Relaxed structures from a DFT study of these cases:
- As in place of one Si atom in the top plane of the Si-terminated TaSi2(10-12) surface
- As in place of one Si atom 0.4 Å below the Si-terminated TaSi2(10-12) surface
- As in place of one Si atom 1.9 Å below the Si-terminated TaSi2(10-12) surface
- As in place of one Si atom 4.2 Å below the Si-terminated TaSi2(10-12) surface

They can include metastable forms, forms that only their symmetry keeps from distorting, and reference structures, such as a clean host or a free molecule. Many lattices were held, and may come from another functional. Learned potentials proposed many of the starting structures, and made any amorphous part.

A slab (1 As, 51 Si and 24 Ta atoms), relaxed in rev-vdW-DF2 with the first 24 atoms held:
76
Lattice="9.6002 0 0 0 10.607 0 0 0 23.9" pbc="T T F"
Si 1.147 6.573 5.538
Si 5.947 6.573 5.538
Si 3.547 10.157 5.5
Si 8.347 10.157 5.5
Si 2.4 2.47 5.988
Si 7.2 2.47 5.988
Si 3.654 5.536 6.361
Si 8.454 5.536 6.361
Ta 1.2 9.047 6.38
Ta 6 9.047 6.38
Ta 0 1.433 6.81
Ta 4.8 1.433 6.81
Ta 1.2 4.425 7.24
Ta 6 4.425 7.24
Si 3.654 7.937 7.259
Si 8.454 7.937 7.259
Si 2.4 0.395 7.632
Si 7.2 0.395 7.632
Si 3.547 3.315 8.12
Si 8.347 3.315 8.12
Si 1.147 6.899 8.082
Si 5.947 6.899 8.082
Si 0 9.819 8.569
Si 4.8 9.819 8.569
Si 1.251 2.267 8.935
Si 6.052 2.264 8.931
Ta 3.589 5.784 8.979
Ta 8.389 5.784 8.978
Ta 2.388 8.77 9.411
Ta 7.189 8.768 9.412
Ta 3.591 1.161 9.831
Ta 8.391 1.161 9.831
Si 1.243 4.67 9.829
Si 6.044 4.668 9.828
Si 4.789 7.75 10.215
Si 9.589 7.752 10.215
Si 1.131 0.058 10.723
Si 5.933 0.052 10.723
Si 3.551 3.648 10.694
Si 8.35 3.647 10.702
Si 7.182 6.569 11.147
Si 2.376 6.57 11.151
Si 3.647 9.638 11.55
Ta 1.206 2.543 11.57
Ta 6.003 2.537 11.555
Si 8.447 9.636 11.554
Ta 0.003 5.556 11.984
Ta 4.805 5.565 11.97
Si 3.667 1.436 12.435
Si 8.453 1.433 12.431
Ta 1.177 8.525 12.404
Ta 5.976 8.513 12.407
Si 2.401 4.528 12.777
Si 7.172 4.51 12.794
Si 3.529 7.413 13.272
Si 8.322 7.409 13.274
Si 1.168 0.347 13.361
Si 5.96 0.345 13.36
Si 4.791 3.27 13.811
Si 9.575 3.259 13.8
Ta 3.565 9.869 14.126
Ta 8.368 9.864 14.133
Si 1.188 6.423 14.268
Si 6 6.426 14.291
Ta 2.383 2.304 14.497
Ta 7.182 2.296 14.491
Ta 3.6 5.249 14.921
Ta 8.408 5.249 14.912
Si 1.214 8.891 15.056
Si 6.003 8.903 15.061
Si 0.047 1.236 15.349
Si 4.844 1.256 15.351
Si 5.98 4.358 15.707
Si 3.91 7.686 15.675
Si 8.722 7.673 15.672
As 1.227 4.345 15.846

A slab (1 As, 51 Si and 24 Ta atoms), relaxed in rev-vdW-DF2 with the first 24 atoms held:
76
Lattice="9.6002 0 0 0 10.607 0 0 0 23.9" pbc="T T F"
Si 1.147 6.573 5.538
Si 5.947 6.573 5.538
Si 3.547 10.157 5.5
Si 8.347 10.157 5.5
Si 2.4 2.47 5.988
Si 7.2 2.47 5.988
Si 3.654 5.536 6.361
Si 8.454 5.536 6.361
Ta 1.2 9.047 6.38
Ta 6 9.047 6.38
Ta 0 1.433 6.81
Ta 4.8 1.433 6.81
Ta 1.2 4.425 7.24
Ta 6 4.425 7.24
Si 3.654 7.937 7.259
Si 8.454 7.937 7.259
Si 2.4 0.395 7.632
Si 7.2 0.395 7.632
Si 3.547 3.315 8.12
Si 8.347 3.315 8.12
Si 1.147 6.899 8.082
Si 5.947 6.899 8.082
Si 0 9.819 8.569
Si 4.8 9.819 8.569
Si 1.25 2.264 8.937
Si 6.055 2.266 8.932
Ta 3.587 5.785 8.976
Ta 8.391 5.786 8.979
Ta 2.389 8.768 9.41
Ta 7.186 8.771 9.409
Ta 3.592 1.163 9.829
Ta 8.394 1.161 9.832
Si 1.244 4.67 9.829
Si 6.045 4.671 9.828
Si 9.589 7.75 10.215
Si 4.786 7.751 10.212
Si 1.136 0.053 10.72
Si 5.928 0.055 10.722
Si 3.55 3.651 10.695
Si 8.353 3.651 10.702
Si 7.179 6.571 11.15
Si 2.382 6.57 11.151
Si 8.441 9.634 11.547
Ta 1.211 2.533 11.573
Ta 6.003 2.542 11.556
Si 3.64 9.639 11.551
Ta 0.005 5.574 11.966
Ta 4.804 5.568 11.968
Si 3.669 1.434 12.433
Si 8.453 1.425 12.427
Ta 1.169 8.523 12.409
Ta 5.972 8.519 12.403
Si 2.381 4.524 12.784
Si 7.179 4.519 12.788
Si 3.525 7.414 13.275
Si 8.319 7.41 13.277
Si 1.152 0.362 13.368
Si 5.972 0.354 13.354
Si 4.789 3.277 13.808
Si 9.595 3.276 13.82
Ta 3.562 9.875 14.127
Ta 8.373 9.864 14.123
Si 1.182 6.417 14.297
Si 5.98 6.43 14.303
Ta 2.393 2.307 14.485
Ta 7.19 2.317 14.487
Ta 3.596 5.256 14.916
Ta 8.393 5.251 14.922
Si 1.225 8.832 15.052
Si 6.002 8.914 15.052
Si 4.862 1.264 15.349
As 9.589 1.237 15.508
Si 1.181 4.38 15.709
Si 5.97 4.354 15.705
Si 3.899 7.683 15.682
Si 8.683 7.682 15.679

A slab (1 As, 51 Si and 24 Ta atoms), relaxed in rev-vdW-DF2 with the first 24 atoms held:
76
Lattice="9.6002 0 0 0 10.607 0 0 0 23.9" pbc="T T F"
Si 1.147 6.573 5.538
Si 5.947 6.573 5.538
Si 3.547 10.157 5.5
Si 8.347 10.157 5.5
Si 2.4 2.47 5.988
Si 7.2 2.47 5.988
Si 3.654 5.536 6.361
Si 8.454 5.536 6.361
Ta 1.2 9.047 6.38
Ta 6 9.047 6.38
Ta 0 1.433 6.81
Ta 4.8 1.433 6.81
Ta 1.2 4.425 7.24
Ta 6 4.425 7.24
Si 3.654 7.937 7.259
Si 8.454 7.937 7.259
Si 2.4 0.395 7.632
Si 7.2 0.395 7.632
Si 3.547 3.315 8.12
Si 8.347 3.315 8.12
Si 1.147 6.899 8.082
Si 5.947 6.899 8.082
Si 0 9.819 8.569
Si 4.8 9.819 8.569
Si 1.251 2.268 8.938
Si 6.052 2.264 8.932
Ta 3.59 5.785 8.979
Ta 8.392 5.786 8.979
Ta 2.388 8.772 9.41
Ta 7.188 8.771 9.409
Ta 3.592 1.161 9.832
Ta 8.391 1.159 9.828
Si 1.245 4.672 9.828
Si 6.043 4.672 9.829
Si 4.787 7.754 10.213
Si 9.594 7.751 10.216
Si 1.136 0.06 10.714
Si 5.929 0.05 10.723
Si 3.555 3.647 10.696
Si 8.351 3.65 10.703
Si 2.378 6.575 11.149
Si 7.184 6.573 11.149
Ta 1.202 2.547 11.573
Ta 6.01 2.534 11.561
Si 3.644 9.634 11.555
Si 8.441 9.616 11.55
Ta 0.003 5.57 11.965
Ta 4.802 5.573 11.968
Si 3.67 1.433 12.438
Si 8.429 1.378 12.411
Ta 1.171 8.517 12.419
Ta 5.969 8.511 12.407
Si 2.414 4.535 12.776
Si 7.15 4.532 12.787
Si 1.17 0.356 13.32
Si 3.514 7.414 13.283
Si 8.317 7.41 13.288
Si 5.945 0.345 13.361
Si 4.796 3.262 13.824
As 0.002 3.246 13.902
Ta 3.568 9.872 14.135
Ta 8.369 9.876 14.128
Si 1.185 6.432 14.292
Si 5.982 6.435 14.306
Ta 2.402 2.289 14.501
Ta 7.178 2.285 14.483
Ta 3.606 5.253 14.929
Ta 8.399 5.265 14.916
Si 6.009 8.915 15.058
Si 1.193 8.959 15.083
Si 0.177 1.075 15.438
Si 4.864 1.266 15.367
Si 5.99 4.352 15.707
Si 3.917 7.679 15.681
Si 8.765 7.677 15.685
Si 1.232 4.438 15.8

A slab (1 As, 51 Si and 24 Ta atoms), relaxed in rev-vdW-DF2 with the first 24 atoms held:
76
Lattice="9.6002 0 0 0 10.607 0 0 0 23.9" pbc="T T F"
Si 1.147 6.573 5.538
Si 5.947 6.573 5.538
Si 3.547 10.157 5.5
Si 8.347 10.157 5.5
Si 2.4 2.47 5.988
Si 7.2 2.47 5.988
Si 3.654 5.536 6.361
Si 8.454 5.536 6.361
Ta 1.2 9.047 6.38
Ta 6 9.047 6.38
Ta 0 1.433 6.81
Ta 4.8 1.433 6.81
Ta 1.2 4.425 7.24
Ta 6 4.425 7.24
Si 3.654 7.937 7.259
Si 8.454 7.937 7.259
Si 2.4 0.395 7.632
Si 7.2 0.395 7.632
Si 3.547 3.315 8.12
Si 8.347 3.315 8.12
Si 1.147 6.899 8.082
Si 5.947 6.899 8.082
Si 0 9.819 8.569
Si 4.8 9.819 8.569
Si 1.253 2.272 8.93
Si 6.057 2.268 8.931
Ta 3.588 5.785 8.98
Ta 8.381 5.784 8.979
Ta 2.389 8.764 9.418
Ta 7.187 8.767 9.418
Ta 3.595 1.165 9.831
Ta 8.394 1.163 9.836
Si 1.245 4.672 9.831
Si 6.037 4.67 9.832
Si 0.031 7.696 10.193
Si 4.789 7.748 10.218
Si 1.192 0.083 10.704
Si 5.889 0.063 10.713
Si 3.55 3.65 10.701
Si 8.347 3.659 10.695
Si 2.389 6.563 11.167
Si 7.177 6.554 11.166
Ta 1.198 2.544 11.56
Ta 6.006 2.541 11.561
Si 3.643 9.63 11.561
As 8.444 9.642 11.559
Ta 0.003 5.569 11.978
Ta 4.803 5.563 11.979
Si 3.665 1.435 12.442
Ta 1.173 8.518 12.412
Ta 5.967 8.514 12.412
Si 8.471 1.518 12.455
Si 2.379 4.515 12.801
Si 7.18 4.515 12.807
Si 3.519 7.407 13.292
Si 8.304 7.373 13.333
Si 1.17 0.359 13.364
Si 5.951 0.359 13.372
Si 0.005 3.29 13.836
Si 4.797 3.276 13.816
Ta 3.569 9.868 14.134
Ta 8.372 9.868 14.135
Si 1.182 6.427 14.314
Si 5.976 6.424 14.321
Ta 2.392 2.304 14.504
Ta 7.19 2.301 14.514
Ta 3.597 5.253 14.934
Ta 8.397 5.253 14.947
Si 1.201 8.908 15.059
Si 6.001 8.909 15.06
Si 0.059 1.256 15.362
Si 4.847 1.27 15.365
Si 5.968 4.348 15.726
Si 1.179 4.358 15.733
Si 3.891 7.681 15.694
Si 8.719 7.682 15.72
